Relaxed surfaces of AcRh (Cmcm)

Miller indices refer to the conventional cell with roughly a = 4.1 Å, b = 11.9 Å, c = 4.3 Å. A slab's termination, or an adsorbate's site, needn't be the most stable one. Unless it was free, the lattice is the bulk crystal's, which may come from another functional.

A (111) slab (10 Ac and 10 Rh atoms), relaxed in r2SCAN:
20
Lattice="5.9209 0 0 1.4144 6.1146 0 0 0 28.2269" pbc="T T F"
Ac 3.602 2.071 8.047
Rh 0.628 1.475 8.223
Ac 6.608 4.668 8.698
Rh 3.604 5.219 8.905
Rh 3.751 0.777 10.695
Ac 0.779 1.394 10.972
Ac 3.747 4.007 11.524
Rh 6.718 4.621 11.72
Rh 0.901 0.1 13.691
Ac 3.856 0.669 13.774
Ac 0.913 3.3 14.453
Rh 3.869 3.869 14.536
Rh 5.387 5.463 16.507
Ac 2.437 6.077 16.703
Ac 3.991 2.575 17.255
Rh 1.019 3.192 17.532
Rh 2.58 4.865 19.321
Ac 5.497 5.416 19.528
Rh 4.142 2.494 20.003
Ac 1.168 1.898 20.18

A (010) slab (6 Ac and 6 Rh atoms), relaxed in r2SCAN:
12
Lattice="4.0926 0 0 0 4.2787 0 0 0 30.9063" pbc="T T F"
Ac 0 1.07 7.868
Rh 2.046 3.209 8.59
Rh 2.046 1.07 10.476
Ac 0 3.209 11.136
Ac 2.046 1.07 13.838
Rh 0 3.209 14.436
Rh 0 1.07 16.47
Ac 2.046 3.209 17.069
Ac 0 1.07 19.77
Rh 2.046 3.209 20.431
Rh 2.046 1.07 22.316
Ac 0 3.209 23.038

A (130) slab (12 Ac and 12 Rh atoms), relaxed in r2SCAN:
24
Lattice="4.2787 0 0 0 8.5375 0 0 0 31.4684" pbc="T T F"
Ac 1.07 6.816 8.354
Rh 1.07 3.756 8.525
Ac 3.209 1.97 8.75
Rh 3.209 5.27 9.457
Rh 1.07 0.741 10.398
Ac 1.07 4.03 11.36
Ac 3.209 7.463 11.629
Rh 3.209 2.065 12.12
Rh 1.07 6.352 13.625
Ac 1.07 1.071 14.029
Ac 3.209 4.467 14.6
Rh 3.209 7.775 15.05
Rh 1.07 3.415 16.419
Ac 1.07 6.722 16.868
Ac 3.209 1.581 17.439
Rh 3.209 4.837 17.844
Rh 1.07 0.587 19.348
Ac 1.07 3.726 19.84
Ac 3.209 7.159 20.108
Rh 3.209 1.911 21.071
Rh 1.07 5.919 22.012
Ac 1.07 0.682 22.718
Rh 3.209 7.433 22.943
Ac 3.209 4.373 23.114

A (150) slab (14 Ac and 14 Rh atoms), relaxed in r2SCAN:
28
Lattice="4.2787 0 0 0 11.8273 0 0 0 29.8597" pbc="T T F"
Ac 3.209 6.327 8.458
Rh 1.07 8.1 8.56
Ac 1.07 11.14 9.006
Rh 3.209 9.419 9.774
Rh 1.07 4.967 10.033
Ac 3.209 2.843 10.342
Ac 1.07 7.876 11.431
Rh 1.07 1.261 11.667
Rh 3.209 5.768 11.821
Ac 3.209 11.071 12.386
Ac 1.07 4.304 13.25
Rh 3.209 2.26 13.556
Rh 1.07 9.543 14.111
Ac 3.209 7.493 14.703
Ac 1.07 0.794 15.157
Rh 3.209 10.572 15.749
Rh 1.07 6.027 16.304
Ac 3.209 3.983 16.609
Ac 1.07 9.044 17.474
Rh 1.07 2.519 18.039
Rh 3.209 7.026 18.193
Ac 3.209 0.411 18.429
Ac 1.07 5.443 19.517
Rh 3.209 3.32 19.827
Rh 1.07 10.695 20.086
Ac 3.209 8.974 20.854
Rh 3.209 0.187 21.299
Ac 1.07 1.96 21.402

A (112) slab (14 Ac and 14 Rh atoms), relaxed in r2SCAN:
28
Lattice="6.2761 0 0 -2.6687 8.8421 0 0 0 28.5878" pbc="T T F"
Rh -0.738 7.758 8.329
Ac 2.147 8.692 8.467
Ac 0.184 5.319 8.89
Rh 3.363 6.352 9.551
Rh 0.147 2.694 9.875
Ac 3.343 3.452 10.269
Ac -1.078 8.789 10.864
Rh 4.683 0.93 11.208
Rh -1.033 5.858 11.696
Ac 2.095 6.83 12.142
Ac 0.17 3.361 12.694
Rh 3.318 4.228 13.148
Rh 0.293 0.434 13.525
Ac 3.411 1.375 14.043
Ac -1.138 6.712 14.545
Rh 1.98 7.653 15.063
Rh -1.045 3.859 15.439
Ac 2.103 4.726 15.894
Ac 0.178 1.257 16.446
Rh 3.306 2.229 16.892
Rh 3.867 7.156 17.38
Ac 0.683 8.14 17.724
Ac -1.07 4.635 18.319
Rh 2.126 5.393 18.712
Rh 5.186 1.735 19.036
Ac 2.089 2.768 19.697
Ac 3.733 8.237 20.121
Rh 3.011 0.329 20.259

A (131) slab (14 Ac and 14 Rh atoms), relaxed in r2SCAN:
28
Lattice="5.9209 0 0 -1.6776 7.4083 0 0 0 30.7675" pbc="T T F"
Ac 3.597 6.747 7.943
Rh 0.322 1.987 8.562
Ac 3.45 2.6 8.583
Rh 0.579 7.308 8.567
Ac 0.558 4.78 10.14
Rh 3.55 5.252 10.428
Rh 3.862 0.423 10.701
Ac 0.805 0.855 11.169
Ac 3.767 3.016 12.592
Rh 0.805 3.5 13.018
Rh -0.8 5.938 13.003
Ac 2.176 6.454 13.376
Ac 0.905 1.25 15.037
Rh 3.85 1.733 15.356
Rh 2.334 4.229 15.412
Ac -0.642 4.712 15.731
Ac 2.331 6.916 17.391
Rh -0.542 2.462 17.75
Rh 1.063 0.024 17.765
Ac 2.417 2.945 18.176
Ac -0.542 5.107 19.599
Rh 2.323 5.538 20.067
Rh 2.634 0.709 20.34
Ac 5.626 1.181 20.628
Ac 2.734 3.362 22.184
Rh -0.059 3.975 22.205
Rh 3.927 6.062 22.2
Ac 0.909 6.623 22.825

A (151) slab (14 Ac and 14 Rh atoms), relaxed in r2SCAN:
28
Lattice="5.9209 0 0 1.1513 9.48 0 0 0 28.5074" pbc="T T F"
Ac 6.439 9.039 8.072
Rh 3.4 9.448 8.706
Rh 0.425 2.102 9.239
Ac 3.513 2.668 9.455
Ac 3.509 6.851 9.706
Rh 6.486 7.291 10.295
Rh 3.808 0.12 10.996
Ac 0.567 4.446 11.431
Ac 0.814 0.469 11.527
Rh 3.548 4.787 11.838
Rh 2.09 7.192 12.708
Ac 5.006 7.588 13.196
Ac 3.767 2.165 13.509
Rh 0.809 2.545 14.05
Rh 5.112 4.882 14.458
Ac 2.153 5.262 14.998
Ac 2.067 9.319 15.312
Rh 3.831 0.235 15.799
Rh 2.373 2.64 16.669
Ac 5.107 6.957 16.98
Ac 5.354 2.981 17.076
Rh 2.113 7.306 17.511
Rh 5.356 0.136 18.212
Ac 2.412 0.575 18.801
Ac 2.408 4.758 19.052
Rh 5.496 5.325 19.269
Rh 3.672 7.459 19.801
Ac 6.554 7.868 20.435

A (221) slab (14 Ac and 14 Rh atoms), relaxed in r2SCAN:
28
Lattice="6.2761 0 0 -1.3344 9.3914 0 0 0 28.4221" pbc="T T F"
Rh 1.369 0.878 8.568
Ac 4.682 0.966 8.933
Ac 1.469 3.485 8.86
Rh 4.638 3.653 10.016
Rh 0.294 5.734 9.952
Ac 3.41 6.242 10.663
Ac 0.227 8.553 10.798
Rh 0.38 1.851 11.257
Rh 3.348 8.978 11.558
Ac 3.396 2.34 12.302
Ac 0.179 4.696 12.557
Rh 5.206 7.415 13.3
Rh 3.319 5.197 13.471
Ac 0.177 0.848 14.202
Ac 2.096 7.832 14.22
Rh 5.231 3.483 14.951
Rh 3.343 1.266 15.122
Ac 2.094 3.985 15.866
Ac 5.153 6.341 16.121
Rh 3.867 9.094 16.864
Rh 1.893 6.829 17.165
Ac 2.046 0.127 17.624
Ac 5.139 2.439 17.759
Rh 3.912 5.028 18.406
Rh 1.979 2.946 18.47
Ac 3.867 7.714 19.489
Ac 0.804 5.195 19.562
Rh 0.904 7.803 19.854

A (011) slab (14 Ac and 14 Rh atoms), relaxed in r2SCAN:
28
Lattice="4.0926 0 0 0 12.6141 0 0 0 30.5705" pbc="T T F"
Rh 0 4.19 8.285
Ac 2.046 2.335 8.598
Ac 2.046 6.253 9.573
Rh 2.046 0.171 10.135
Ac 0 10.236 10.666
Rh 0 4.265 10.86
Rh 0 7.005 11.61
Ac 0 1.352 11.871
Rh 2.046 11.296 12.471
Ac 2.046 4.501 12.988
Ac 2.046 8.183 13.541
Rh 2.046 1.38 14.053
Ac 0 11.42 14.722
Rh 0 5.755 14.761
Ac 0 2.646 15.848
Rh 0 8.31 15.81
Rh 2.046 0.071 16.517
Ac 2.046 5.882 17.029
Ac 2.046 9.564 17.583
Rh 2.046 2.769 18.099
Ac 0 0.1 18.7
Rh 0 7.061 18.96
Rh 0 9.8 19.71
Ac 0 3.83 19.905
Rh 2.046 1.281 20.436
Ac 2.046 7.813 20.998
Ac 2.046 11.73 21.972
Rh 0 9.876 22.285

A (011) slab (20 Ac and 20 Rh atoms), relaxed in r2SCAN:
40
Lattice="4.0926 0 0 0 12.6141 0 0 0 36.6081" pbc="T T F"
Rh 0 4.176 8.263
Ac 2.046 2.317 8.62
Ac 2.046 6.242 9.562
Rh 2.046 0.129 10.142
Ac 0 10.221 10.679
Rh 0 4.214 10.833
Rh 0 6.973 11.623
Ac 0 1.29 11.892
Rh 2.046 11.277 12.512
Ac 2.046 4.459 12.926
Ac 2.046 8.213 13.531
Rh 2.046 1.31 14.077
Rh 0 5.784 14.594
Ac 0 11.412 14.817
Ac 0 2.597 15.839
Rh 0 8.375 15.838
Rh 2.046 0.087 16.671
Ac 2.046 5.929 16.809
Ac 2.046 9.665 17.702
Rh 2.046 2.732 18.016
Rh 0 7.203 18.592
Ac 0 0.27 18.907
Ac 0 4.006 19.8
Rh 0 9.848 19.937
Rh 2.046 1.561 20.77
Ac 2.046 7.339 20.769
Ac 2.046 11.137 21.791
Rh 2.046 4.151 22.014
Rh 0 8.626 22.532
Ac 0 1.722 23.078
Ac 0 5.476 23.682
Rh 0 11.273 24.096
Ac 2.046 8.646 24.716
Rh 2.046 2.962 24.985
Rh 2.046 5.721 25.775
Ac 2.046 12.328 25.929
Rh 0 9.807 26.466
Ac 0 3.693 27.046
Ac 0 7.619 27.988
Rh 2.046 5.759 28.345

A (113) slab (16 Ac and 16 Rh atoms), relaxed in r2SCAN:
32
Lattice="6.2761 0 0 2.273 12.3704 0 0 0 26.9478" pbc="T T F"
Rh 4.268 11.13 8.335
Ac 7.112 12.045 8.36
Ac 5.133 8.801 9.241
Rh 6.283 2.391 9.491
Ac 3.622 3.603 9.566
Rh 2.069 9.924 9.773
Rh 5.121 6.334 10.633
Ac 1.615 0.166 10.724
Ac 2.009 7.194 10.932
Rh 4.59 1.102 11.068
Ac 6.529 3.784 11.963
Rh 3.917 9.726 11.965
Rh 3.323 4.771 12.195
Ac 7.022 10.73 12.281
Rh 0.295 1.08 13.292
Ac 5.081 7.379 13.328
Ac 3.468 2.032 13.62
Rh 1.978 8.331 13.656
Ac 3.8 11.051 14.667
Rh 5.226 4.639 14.753
Ac 2.02 5.626 14.985
Rh 6.905 12.055 14.983
Rh 3.959 8.308 15.88
Ac 6.54 2.217 16.016
Ac 6.934 9.245 16.224
Rh 3.428 3.077 16.315
Rh 2.477 11.857 17.175
Ac 4.927 5.808 17.382
Rh 2.266 7.019 17.457
Ac 3.416 0.61 17.707
Ac 3.71 9.736 18.587
Rh 6.554 10.65 18.613

A (110) slab (8 Ac and 8 Rh atoms), relaxed in r2SCAN:
16
Lattice="4.2787 0 0 0 6.2761 0 0 0 30.2194" pbc="T T F"
Ac 1.07 2.625 7.975
Rh 1.07 6.045 9.256
Rh 3.209 1.659 9.515
Ac 3.209 4.78 10.657
Ac 1.07 1.545 11.796
Rh 1.07 4.633 12.865
Rh 3.209 0.276 13.487
Ac 3.209 3.423 14.578
Ac 1.07 0.185 15.641
Rh 1.07 3.332 16.733
Rh 3.209 5.25 17.355
Ac 3.209 2.062 18.423
Ac 1.07 5.104 19.562
Rh 1.07 1.949 20.704
Rh 3.209 3.838 20.963
Ac 3.209 0.982 22.245
